Relaxed structures from a DFT study of these cases:
- the step along [1-10] on the (110) surface of WSi2; C11b structure, unreconstructed, one layer high, from the vicinal (1 1 -1) surface with terraces 7.8 Å wide
- the (1 1 -1) surface of WSi2; C11b structure, unreconstructed, vicinal to (110)

They can include metastable forms, forms that only their symmetry keeps from distorting, and reference structures, such as a clean host or a free molecule. Many lattices were held, and may come from another functional.

A slab (32 Si and 17 W atoms), relaxed in PBEsol:
49
Lattice="4.5318 0 0 2.2659 8.1406 0 0 0 29.4" pbc="T T F"
W 4.532 2.553 6.16
Si 2.266 3.684 6.349
Si 4.532 5.028 6.742
W 2.266 6.202 7.212
Si 4.532 7.457 7.402
Si 4.532 0.617 7.687
W 2.266 1.895 8.212
Si 4.532 3.126 8.541
Si 2.266 4.375 8.89
W 4.532 5.629 9.31
Si 2.266 6.885 9.607
Si 4.532 8.133 9.952
W 4.532 1.239 10.347
Si 2.266 2.491 10.691
Si 4.532 3.752 11.079
W 2.266 5.006 11.456
Si 4.532 6.262 11.8
Si 2.266 7.516 12.156
W 2.266 0.627 12.528
Si 4.532 1.87 12.876
Si 2.266 3.131 13.248
W 4.532 4.383 13.614
Si 2.266 5.634 13.974
Si 4.532 6.892 14.343
W 0 0 14.7
Si 2.266 1.249 15.057
Si 4.532 2.507 15.426
W 2.266 3.758 15.786
Si 4.532 5.01 16.152
Si 2.266 6.27 16.524
W 4.532 7.514 16.872
Si 4.532 0.625 17.244
Si 2.266 1.878 17.6
W 4.532 3.135 17.944
Si 2.266 4.389 18.321
Si 4.532 5.65 18.709
W 2.266 6.902 19.053
Si 2.266 0.008 19.448
Si 4.532 1.256 19.793
W 2.266 2.511 20.09
Si 4.532 3.766 20.51
Si 2.266 5.015 20.859
W 4.532 6.246 21.188
Si 2.266 7.524 21.713
Si 2.266 0.684 21.998
W 4.532 1.938 22.188
Si 2.266 3.112 22.658
Si 4.532 4.457 23.051
W 2.266 5.588 23.24

A slab (22 Si and 12 W atoms), relaxed in PBEsol:
34
Lattice="4.5318 0 0 2.2659 8.1406 0 0 0 24" pbc="T T F"
W 3.399 3.812 6.173
Si 5.665 4.939 6.367
Si 3.399 6.282 6.76
W 5.665 7.455 7.224
Si 1.133 0.567 7.418
Si 3.399 1.873 7.701
W 1.133 3.147 8.225
Si 3.399 4.38 8.556
Si 5.665 5.63 8.913
W 3.399 6.88 9.327
Si 5.665 8.136 9.623
Si 1.133 1.247 9.969
W 3.399 2.492 10.361
Si 1.133 3.748 10.714
Si 3.399 5.008 11.107
W 5.665 6.256 11.472
Si 3.399 7.517 11.826
Si 3.399 0.623 12.174
W 1.133 1.884 12.528
Si 3.399 3.133 12.893
Si 5.665 4.392 13.286
W 3.399 5.649 13.639
Si 5.665 6.894 14.031
Si 1.133 0.004 14.377
W 3.399 1.261 14.673
Si 1.133 2.51 15.087
Si 3.399 3.76 15.444
W 5.665 4.993 15.775
Si 3.399 6.268 16.299
Si 5.665 7.574 16.582
W 1.133 0.685 16.776
Si 3.399 1.858 17.24
Si 1.133 3.201 17.633
W 3.399 4.328 17.827

A slab (32 Si and 16 W atoms), relaxed in PBEsol:
48
Lattice="4.5318 0 0 2.2659 8.1406 0 0 0 29" pbc="T T F"
Si 3.399 3.481 5.831
W 5.665 4.339 6.455
Si 3.399 5.663 6.718
Si 5.665 6.9 7.069
W 3.399 8.099 7.571
Si 3.399 1.204 7.734
Si 1.133 2.458 8.015
W 3.399 3.76 8.55
Si 5.665 4.983 8.871
Si 3.399 6.243 9.241
W 5.665 7.494 9.636
Si 1.133 0.621 9.963
Si 3.399 1.874 10.287
W 1.133 3.119 10.707
Si 3.399 4.371 11.046
Si 5.665 5.629 11.416
W 3.399 6.889 11.794
Si 5.665 8.138 12.14
Si 1.133 1.253 12.507
W 3.399 2.505 12.868
Si 1.133 3.753 13.221
Si 3.399 5.009 13.598
W 5.665 6.261 13.957
Si 3.399 7.511 14.316
Si 3.399 0.629 14.684
W 1.133 1.879 15.043
Si 3.399 3.132 15.402
Si 5.665 4.388 15.779
W 3.399 5.636 16.132
Si 5.665 6.888 16.493
Si 1.133 0.002 16.86
W 3.399 1.252 17.206
Si 1.133 2.511 17.584
Si 3.399 3.77 17.954
W 5.665 5.021 18.293
Si 3.399 6.267 18.713
Si 5.665 7.519 19.037
W 1.133 0.646 19.364
Si 3.399 1.898 19.759
Si 1.133 3.158 20.129
W 3.399 4.381 20.45
Si 5.665 5.683 20.985
Si 3.399 6.937 21.266
W 3.399 0.041 21.429
Si 1.133 1.24 21.931
Si 3.399 2.477 22.282
W 1.133 3.801 22.545
Si 3.399 4.659 23.169

A slab (22 Si and 11 W atoms), relaxed in PBEsol:
33
Lattice="4.5318 0 0 2.2659 8.1406 0 0 0 23.6" pbc="T T F"
Si 2.266 4.734 5.854
W 4.532 5.598 6.471
Si 2.266 6.921 6.732
Si 2.266 0.013 7.086
W 4.532 1.212 7.582
Si 2.266 2.457 7.741
Si 4.532 3.715 8.041
W 2.266 5.014 8.565
Si 4.532 6.241 8.887
Si 2.266 7.5 9.26
W 2.266 0.608 9.654
Si 4.532 1.875 9.979
Si 2.266 3.128 10.312
W 4.532 4.372 10.722
Si 2.266 5.628 11.065
Si 4.532 6.879 11.438
W 0 0 11.8
Si 2.266 1.261 12.162
Si 4.532 2.513 12.535
W 2.266 3.769 12.878
Si 4.532 5.012 13.288
Si 2.266 6.265 13.621
W 4.532 7.532 13.946
Si 4.532 0.641 14.34
Si 2.266 1.9 14.713
W 4.532 3.127 15.035
Si 2.266 4.425 15.559
Si 4.532 5.684 15.859
W 2.266 6.928 16.018
Si 4.532 8.127 16.514
Si 4.532 1.219 16.868
W 2.266 2.542 17.129
Si 4.532 3.406 17.746

A slab (32 Si and 15 W atoms), relaxed in PBEsol:
47
Lattice="4.5318 0 0 2.2659 8.1406 0 0 0 28.7" pbc="T T F"
Si 2.266 3.734 6.196
Si 4.532 5.101 6.423
W 2.266 6.215 6.868
Si 4.532 7.491 7.068
Si 4.532 0.642 7.416
W 2.266 1.892 7.875
Si 4.532 3.124 7.968
Si 2.266 4.391 8.599
W 4.532 5.643 8.957
Si 2.266 6.893 9.265
Si 4.532 8.139 9.633
W 4.532 1.234 9.994
Si 2.266 2.492 10.336
Si 4.532 3.747 10.688
W 2.266 5.006 11.11
Si 4.532 6.259 11.455
Si 2.266 7.526 11.801
W 2.266 0.63 12.183
Si 4.532 1.873 12.527
Si 2.266 3.134 12.898
W 4.532 4.381 13.258
Si 2.266 5.633 13.628
Si 4.532 6.893 13.994
W 0 0 14.35
Si 2.266 1.247 14.706
Si 4.532 2.508 15.072
W 2.266 3.76 15.442
Si 4.532 5.007 15.802
Si 2.266 6.268 16.173
W 4.532 7.511 16.517
Si 4.532 0.614 16.899
Si 2.266 1.882 17.245
W 4.532 3.134 17.59
Si 2.266 4.393 18.012
Si 4.532 5.648 18.364
W 2.266 6.906 18.706
Si 2.266 0.001 19.067
Si 4.532 1.248 19.435
W 2.266 2.497 19.743
Si 4.532 3.749 20.101
Si 2.266 5.016 20.732
W 4.532 6.249 20.825
Si 2.266 7.498 21.284
Si 2.266 0.649 21.632
W 4.532 1.926 21.832
Si 2.266 3.039 22.277
Si 4.532 4.407 22.504

A slab (24 Si and 11 W atoms), relaxed in PBEsol:
35
Lattice="4.5318 0 0 2.2659 8.1406 0 0 0 24.3" pbc="T T F"
Si 4.532 3.103 6.182
Si 2.266 4.476 6.388
W 4.532 5.585 6.839
Si 2.266 6.863 7.042
Si 2.266 0.013 7.395
W 4.532 1.261 7.849
Si 2.266 2.493 7.949
Si 4.532 3.764 8.578
W 2.266 5.012 8.925
Si 4.532 6.265 9.24
Si 2.266 7.509 9.613
W 2.266 0.606 9.966
Si 4.532 1.865 10.312
Si 2.266 3.118 10.659
W 4.532 4.383 11.089
Si 2.266 5.635 11.435
Si 4.532 6.901 11.781
W 0 0 12.15
Si 2.266 1.24 12.519
Si 4.532 2.505 12.865
W 2.266 3.758 13.211
Si 4.532 5.023 13.641
Si 2.266 6.276 13.988
W 4.532 7.534 14.334
Si 4.532 0.632 14.687
Si 2.266 1.876 15.06
W 4.532 3.128 15.375
Si 2.266 4.377 15.722
Si 4.532 5.647 16.351
W 2.266 6.88 16.451
Si 4.532 8.128 16.905
Si 4.532 1.277 17.258
W 2.266 2.555 17.461
Si 4.532 3.664 17.912
Si 2.266 5.038 18.118
